Relaxed structures: P63mc BeO(10-10) on Pnma SnS(100)

3 cells of BeO(10-10) on 2 of SnS(100), with [0001] along [001]; the film is strained by +1.4% and −1.8% in the plane and +0.3% along its normal. The learned potential PET-MAD placed the film on the substrate, for up to three pairs of terminations. DFT then relaxed up to 6 Å on each side of the interface, with the rest of the substrate held and the rest of the film rigid, and the same atoms of each slab alone.

The interface (42 Be, 42 O, 16 S and 16 Sn atoms), relaxed in r2SCAN+rVV10:
116
Lattice="0 4.4259 0 -7.9245 0 0 0 0 50.4" pbc="T T F"
Sn -4.958 3.968 6.808
Sn -0.996 3.968 6.808
S -6.939 2.235 7.172
S -2.977 2.235 7.172
S -4.96 0.009 9.373
S -0.998 0.009 9.373
Sn -6.944 1.739 9.721
Sn -2.982 1.739 9.721
Sn -4.953 2.769 12.419
Sn -0.991 2.769 12.419
S -6.934 0.069 12.765
S -2.972 0.069 12.765
S -4.953 2.282 15.009
S -0.991 2.282 15.009
Sn -6.934 0.557 15.356
Sn -2.972 0.557 15.356
Sn -4.953 3.869 18.001
Sn -0.991 3.869 18.001
S -6.934 2.144 18.347
S -2.972 2.144 18.347
S -4.953 4.356 20.591
S -0.991 4.356 20.591
Sn -6.934 1.656 20.937
Sn -2.972 1.656 20.937
Sn -4.95 2.82 23.613
Sn -0.985 2.855 23.618
S -6.928 0.157 23.772
S -2.97 0.155 23.764
S -4.947 2.36 26.275
Sn -6.951 0.505 26.393
Sn -2.942 0.507 26.385
S -0.98 2.405 26.358
O -6.169 0.112 29.008
O -3.54 0.113 29.015
O -0.893 0.114 28.976
Be -0.896 3.01 28.999
Be -6.164 3.028 29.152
Be -3.545 3.031 29.171
O -7.497 2.352 29.648
Be -7.509 0.676 29.651
Be -4.858 0.688 29.668
Be -2.198 0.679 29.653
O -4.855 2.354 29.71
O -2.214 2.353 29.658
O -4.853 0.149 31.288
O -2.21 0.148 31.275
O -7.501 0.151 31.275
Be -7.505 2.929 31.272
Be -4.857 2.929 31.31
Be -2.202 2.927 31.278
Be -6.18 0.693 32.041
Be -3.529 0.695 32.042
Be -0.893 0.694 32.04
O -6.183 2.365 32.044
O -3.529 2.368 32.044
O -0.89 2.366 32.038
O -6.176 0.154 33.595
O -3.534 0.154 33.595
O -0.893 0.154 33.595
Be -6.176 2.914 33.601
Be -3.534 2.914 33.601
Be -0.892 2.914 33.601
Be -7.496 0.701 34.381
Be -4.855 0.701 34.381
Be -2.213 0.701 34.381
O -7.496 2.368 34.387
O -4.855 2.368 34.387
O -2.213 2.368 34.387
O -7.496 0.154 35.931
O -4.855 0.154 35.931
O -2.213 0.154 35.931
Be -7.496 2.914 35.937
Be -4.855 2.914 35.937
Be -2.213 2.914 35.937
Be -6.175 0.701 36.717
Be -3.534 0.701 36.717
Be -0.892 0.701 36.717
O -6.176 2.368 36.723
O -3.534 2.368 36.723
O -0.893 2.368 36.723
O -6.176 0.154 38.267
O -3.534 0.154 38.267
O -0.893 0.154 38.267
Be -6.176 2.914 38.273
Be -3.534 2.914 38.273
Be -0.892 2.914 38.273
Be -7.496 0.701 39.053
Be -4.855 0.701 39.053
Be -2.213 0.701 39.053
O -7.496 2.368 39.059
O -4.855 2.368 39.059
O -2.213 2.368 39.059
O -7.497 0.15 40.603
O -4.855 0.15 40.603
O -2.214 0.15 40.603
Be -7.497 2.906 40.614
Be -4.855 2.906 40.614
Be -2.214 2.906 40.614
Be -6.176 0.72 41.342
Be -3.534 0.72 41.342
Be -0.893 0.72 41.342
O -6.176 2.362 41.376
O -3.535 2.362 41.376
O -0.893 2.362 41.376
O -6.177 0.15 42.966
O -3.535 0.15 42.966
O -0.894 0.15 42.966
Be -6.176 2.903 43.034
Be -3.535 2.903 43.034
Be -0.893 2.903 43.034
Be -7.497 0.853 43.449
Be -4.856 0.853 43.449
Be -2.215 0.853 43.449
O -7.497 2.336 43.676
O -4.856 2.336 43.676
O -2.214 2.336 43.676

The strained slab of P63mc BeO(10-10) alone (42 Be and 42 O atoms), relaxed in r2SCAN+rVV10:
84
Lattice="0 4.4259 0 -7.9245 0 0 0 0 28" pbc="T T F"
O -6.171 0.157 6.642
O -3.53 0.157 6.642
O -0.888 0.157 6.642
Be -6.171 3.102 6.86
Be -3.53 3.102 6.86
Be -0.888 3.102 6.86
Be -7.492 0.726 7.277
Be -4.85 0.726 7.277
Be -2.209 0.726 7.277
O -7.492 2.401 7.348
O -4.85 2.401 7.348
O -2.209 2.401 7.348
O -7.491 0.182 8.944
O -4.85 0.182 8.944
O -2.209 0.182 8.944
Be -7.492 2.966 8.976
Be -4.85 2.966 8.976
Be -2.208 2.966 8.976
Be -6.171 0.724 9.705
Be -3.529 0.724 9.705
Be -0.888 0.724 9.705
O -6.171 2.399 9.717
O -3.529 2.399 9.717
O -0.888 2.398 9.717
O -6.17 0.188 11.266
O -3.529 0.188 11.266
O -0.887 0.188 11.266
Be -6.17 2.948 11.272
Be -3.529 2.948 11.272
Be -0.887 2.948 11.272
Be -7.491 0.735 12.052
Be -4.849 0.735 12.052
Be -2.208 0.735 12.052
O -7.491 2.401 12.058
O -4.85 2.401 12.058
O -2.208 2.401 12.058
O -7.491 0.188 13.602
O -4.85 0.188 13.602
O -2.208 0.188 13.602
Be -7.491 2.948 13.608
Be -4.85 2.948 13.608
Be -2.208 2.948 13.608
Be -6.17 0.735 14.388
Be -3.529 0.735 14.388
Be -0.887 0.735 14.388
O -6.17 2.401 14.394
O -3.529 2.401 14.394
O -0.887 2.401 14.394
O -6.17 0.188 15.938
O -3.529 0.188 15.938
O -0.887 0.188 15.938
Be -6.17 2.948 15.944
Be -3.529 2.948 15.944
Be -0.887 2.948 15.944
Be -7.491 0.735 16.724
Be -4.849 0.735 16.724
Be -2.208 0.735 16.724
O -7.491 2.401 16.73
O -4.85 2.401 16.73
O -2.208 2.401 16.73
O -7.492 0.184 18.274
O -4.85 0.184 18.274
O -2.208 0.184 18.274
Be -7.492 2.94 18.286
Be -4.85 2.94 18.286
Be -2.208 2.94 18.286
Be -6.171 0.754 19.013
Be -3.529 0.754 19.013
Be -0.888 0.754 19.013
O -6.171 2.396 19.048
O -3.53 2.396 19.048
O -0.888 2.396 19.048
O -6.172 0.184 20.638
O -3.53 0.184 20.638
O -0.889 0.184 20.638
Be -6.171 2.937 20.705
Be -3.53 2.937 20.705
Be -0.888 2.937 20.705
Be -7.492 0.887 21.121
Be -4.851 0.887 21.121
Be -2.209 0.887 21.121
O -7.492 2.37 21.348
O -4.851 2.37 21.348
O -2.209 2.37 21.348
